Relaxed structures from a DFT study of SiF2I adsorbed on Si-terminated Mo5Si3(110)

They can include metastable forms and reference structures, such as a clean host or a free molecule. Learned potentials proposed many of the starting structures, and made any amorphous part.

A slab (F2IMo30Si25), relaxed in rev-vdW-DF2 with the first 21 atoms held:
58
Lattice="10.0396 0 0 -0.743 10.012 0 0 0 22.5" pbc="T T F"
Si 9.141 0.834 6
Si 7.344 2.503 6
Si 5.547 4.172 6
Si 3.75 5.84 6
Si 1.953 7.509 6
Si 0.156 9.178 6
Mo 6.842 0.161 7.01
Mo 1.4 1.508 7.01
Mo 3.248 3.498 7.01
Mo 7.846 4.845 7.01
Mo -0.346 6.835 7.01
Mo 4.251 8.183 7.01
Si 4.121 0.834 7.129
Si 0.527 4.172 7.129
Si 6.973 7.509 7.129
Mo 8.93 2.409 8.058
Mo 5.758 2.597 8.058
Mo 5.335 5.746 8.058
Mo 2.164 5.935 8.058
Mo 1.741 9.083 8.058
Mo 8.61 9.272 8.058
Si 0.777 0.827 9.378
Si 7.453 0.818 9.393
Mo 3.238 1.648 9.423
Mo 1.405 3.346 9.423
Si 3.87 4.174 9.374
Si 7.218 4.172 9.377
Mo -0.359 4.989 9.422
Mo 7.851 6.689 9.425
Si 0.281 7.511 9.377
Si 3.64 7.525 9.414
Mo 5.005 0.006 9.458
Mo 6.084 8.329 9.451
Mo 8.923 2.405 10.713
Mo 5.743 2.571 10.718
Mo 5.332 5.778 10.741
Mo 2.151 5.924 10.691
Mo 1.784 9.077 10.747
Mo 8.577 9.258 10.721
Mo 1.418 1.502 11.727
Mo 3.227 3.442 11.712
Mo 7.849 4.872 11.728
Mo -0.387 6.813 11.719
Si 4.125 0.822 11.827
Si 0.521 4.164 11.824
Si 6.964 7.516 11.827
Mo 6.864 0.22 11.91
Mo 4.23 8.12 11.962
Si 5.533 4.165 12.719
Si 3.675 5.727 12.738
Si 0.149 9.161 12.726
Si 9.202 0.837 12.751
Si 7.367 2.58 12.757
Si 1.872 7.443 12.759
Si 6.437 0.313 14.335
I 4.634 8.006 14.886
F 5.277 1.254 14.96
F 7.579 0.388 15.477

A slab (F2IMo30Si25), relaxed in rev-vdW-DF2 with the first 21 atoms held:
58
Lattice="10.0396 0 0 -0.743 10.012 0 0 0 22.5" pbc="T T F"
Si 9.141 0.834 6
Si 7.344 2.503 6
Si 5.547 4.172 6
Si 3.75 5.84 6
Si 1.953 7.509 6
Si 0.156 9.178 6
Mo 6.842 0.161 7.01
Mo 1.4 1.508 7.01
Mo 3.248 3.498 7.01
Mo 7.846 4.845 7.01
Mo -0.346 6.835 7.01
Mo 4.251 8.183 7.01
Si 4.121 0.834 7.129
Si 0.527 4.172 7.129
Si 6.973 7.509 7.129
Mo 8.93 2.409 8.058
Mo 5.758 2.597 8.058
Mo 5.335 5.746 8.058
Mo 2.164 5.935 8.058
Mo 1.741 9.083 8.058
Mo 8.61 9.272 8.058
Mo 5.01 0.02 9.422
Si 0.773 0.833 9.377
Si 7.475 0.832 9.378
Mo 3.241 1.658 9.422
Mo 1.41 3.356 9.426
Si 3.874 4.174 9.378
Si 7.235 4.188 9.393
Si 0.264 7.494 9.414
Si 3.623 7.512 9.374
Mo 6.096 8.33 9.423
Mo -0.357 4.997 9.452
Mo 7.863 6.689 9.458
Mo 8.942 2.441 10.721
Mo 5.761 2.603 10.713
Mo 5.361 5.763 10.719
Mo 2.131 5.936 10.741
Mo 1.75 9.097 10.691
Mo 8.619 9.23 10.747
Mo 6.85 0.142 11.728
Mo 1.419 1.551 11.719
Mo 3.222 3.492 11.728
Mo 4.306 8.208 11.712
Si 4.129 0.841 11.824
Si 0.519 4.18 11.827
Si 6.985 7.505 11.827
Mo 7.788 4.818 11.91
Mo -0.285 6.861 11.963
Si 9.157 0.842 12.726
Si 3.755 5.855 12.719
Si 2.06 7.592 12.738
Si 7.345 2.442 12.751
Si 5.471 4.142 12.757
Si 0.215 9.263 12.759
Si 7.661 5.237 14.334
I -0.145 6.466 14.886
F 6.636 6.324 14.959
F 7.669 4.091 15.476

A slab (F2IMo30Si25), relaxed in rev-vdW-DF2 with the first 21 atoms held:
58
Lattice="10.0396 0 0 -0.743 10.012 0 0 0 22.5" pbc="T T F"
Si 9.141 0.834 6
Si 7.344 2.503 6
Si 5.547 4.172 6
Si 3.75 5.84 6
Si 1.953 7.509 6
Si 0.156 9.178 6
Mo 6.842 0.161 7.01
Mo 1.4 1.508 7.01
Mo 3.248 3.498 7.01
Mo 7.846 4.845 7.01
Mo -0.346 6.835 7.01
Mo 4.251 8.183 7.01
Si 4.121 0.834 7.129
Si 0.527 4.172 7.129
Si 6.973 7.509 7.129
Mo 8.93 2.409 8.058
Mo 5.758 2.597 8.058
Mo 5.335 5.746 8.058
Mo 2.164 5.935 8.058
Mo 1.741 9.083 8.058
Mo 8.61 9.272 8.058
Si 0.78 0.828 9.38
Si 7.458 0.823 9.38
Mo 3.237 1.65 9.424
Mo 1.404 3.346 9.428
Si 3.874 4.172 9.379
Si 7.212 4.178 9.378
Mo -0.362 4.984 9.428
Mo 7.852 6.687 9.421
Si 0.279 7.508 9.378
Si 3.633 7.513 9.399
Mo 6.084 8.328 9.449
Mo 5.004 0.01 9.451
Mo 8.926 2.407 10.715
Mo 5.75 2.572 10.718
Mo 5.326 5.779 10.747
Mo 2.139 5.906 10.706
Mo 1.774 9.075 10.743
Mo 8.586 9.263 10.723
Mo 1.404 1.496 11.74
Mo 3.225 3.459 11.722
Mo 7.837 4.849 11.731
Mo -0.383 6.807 11.719
Si 4.11 0.846 11.82
Si 0.517 4.158 11.844
Si 6.988 7.498 11.816
Mo 6.854 0.172 11.862
Mo 4.23 8.163 11.861
Si 5.523 4.156 12.734
Si 0.143 9.151 12.733
Si 9.173 0.841 12.759
Si 7.343 2.536 12.761
Si 3.685 5.778 12.767
Si 1.892 7.437 12.764
Si 5.641 9.605 14.225
F 4.434 8.441 14.261
F 5.756 0.689 15.228
I 7.406 8.495 15.618

A slab (F2IMo30Si25), relaxed in rev-vdW-DF2 with the first 21 atoms held:
58
Lattice="10.0396 0 0 -0.743 10.012 0 0 0 22.5" pbc="T T F"
Si 9.141 0.834 6
Si 7.344 2.503 6
Si 5.547 4.172 6
Si 3.75 5.84 6
Si 1.953 7.509 6
Si 0.156 9.178 6
Mo 6.842 0.161 7.01
Mo 1.4 1.508 7.01
Mo 3.248 3.498 7.01
Mo 7.846 4.845 7.01
Mo -0.346 6.835 7.01
Mo 4.251 8.183 7.01
Si 4.121 0.834 7.129
Si 0.527 4.172 7.129
Si 6.973 7.509 7.129
Mo 8.93 2.409 8.058
Mo 5.758 2.597 8.058
Mo 5.335 5.746 8.058
Mo 2.164 5.935 8.058
Mo 1.741 9.083 8.058
Mo 8.61 9.272 8.058
Mo 5.008 0.018 9.423
Si 0.778 0.832 9.374
Si 7.47 0.834 9.377
Mo 3.243 1.661 9.423
Mo 1.411 3.358 9.423
Si 3.871 4.179 9.378
Si 7.235 4.188 9.393
Si 0.266 7.493 9.414
Si 3.625 7.507 9.377
Mo 6.094 8.329 9.426
Mo -0.356 5 9.458
Mo 7.861 6.689 9.452
Mo 8.945 2.434 10.718
Mo 5.765 2.601 10.714
Mo 5.368 5.761 10.721
Mo 2.122 5.942 10.747
Mo 1.754 9.094 10.691
Mo 8.613 9.239 10.741
Mo 6.84 0.134 11.728
Mo 1.422 1.565 11.712
Mo 3.231 3.505 11.727
Mo 4.293 8.205 11.719
Si 4.128 0.843 11.824
Si 0.524 4.184 11.826
Si 6.981 7.502 11.827
Mo 7.824 4.786 11.909
Mo -0.325 6.898 11.962
Si 9.156 0.841 12.719
Si 3.757 5.858 12.726
Si 0.231 9.292 12.738
Si 7.322 2.426 12.757
Si 5.487 4.17 12.751
Si 2.033 7.576 12.759
Si 8.257 4.692 14.333
I 9.309 7.014 14.886
F 9.424 3.755 14.952
F 7.118 4.607 15.477

A slab (F2IMo30Si25), relaxed in rev-vdW-DF2 with the first 21 atoms held:
58
Lattice="10.0396 0 0 -0.743 10.012 0 0 0 22.5" pbc="T T F"
Si 9.141 0.834 6
Si 7.344 2.503 6
Si 5.547 4.172 6
Si 3.75 5.84 6
Si 1.953 7.509 6
Si 0.156 9.178 6
Mo 6.842 0.161 7.01
Mo 1.4 1.508 7.01
Mo 3.248 3.498 7.01
Mo 7.846 4.845 7.01
Mo -0.346 6.835 7.01
Mo 4.251 8.183 7.01
Si 4.121 0.834 7.129
Si 0.527 4.172 7.129
Si 6.973 7.509 7.129
Mo 8.93 2.409 8.058
Mo 5.758 2.597 8.058
Mo 5.335 5.746 8.058
Mo 2.164 5.935 8.058
Mo 1.741 9.083 8.058
Mo 8.61 9.272 8.058
Mo 5.005 0.014 9.436
Si 0.769 0.831 9.379
Si 7.465 0.828 9.389
Mo 3.237 1.65 9.419
Mo 1.404 3.351 9.428
Si 3.865 4.173 9.377
Si 7.228 4.167 9.381
Mo -0.357 4.984 9.434
Mo 7.855 6.69 9.423
Si 0.274 7.509 9.382
Si 3.629 7.502 9.383
Mo 6.088 8.327 9.428
Mo 5.742 2.575 10.707
Mo 5.347 5.762 10.725
Mo 2.144 5.911 10.73
Mo 1.767 9.092 10.723
Mo 8.592 9.253 10.738
Mo 8.938 2.414 10.761
Mo 1.429 1.507 11.728
Mo 3.232 3.475 11.731
Mo 7.842 4.864 11.734
Mo -0.352 6.824 11.738
Si 4.111 0.844 11.817
Si 0.522 4.162 11.848
Si 6.986 7.5 11.805
Mo 4.236 8.163 11.751
Mo 6.842 0.162 11.876
Si 7.292 2.54 12.745
Si 5.525 4.162 12.738
Si 0.188 9.169 12.733
Si 9.183 0.828 12.794
Si 3.748 5.833 12.762
Si 1.959 7.498 12.767
Si 5.779 9.7 14.248
F 5.964 8.285 14.999
F 5.459 0.448 15.185
I 8.857 0.799 15.477
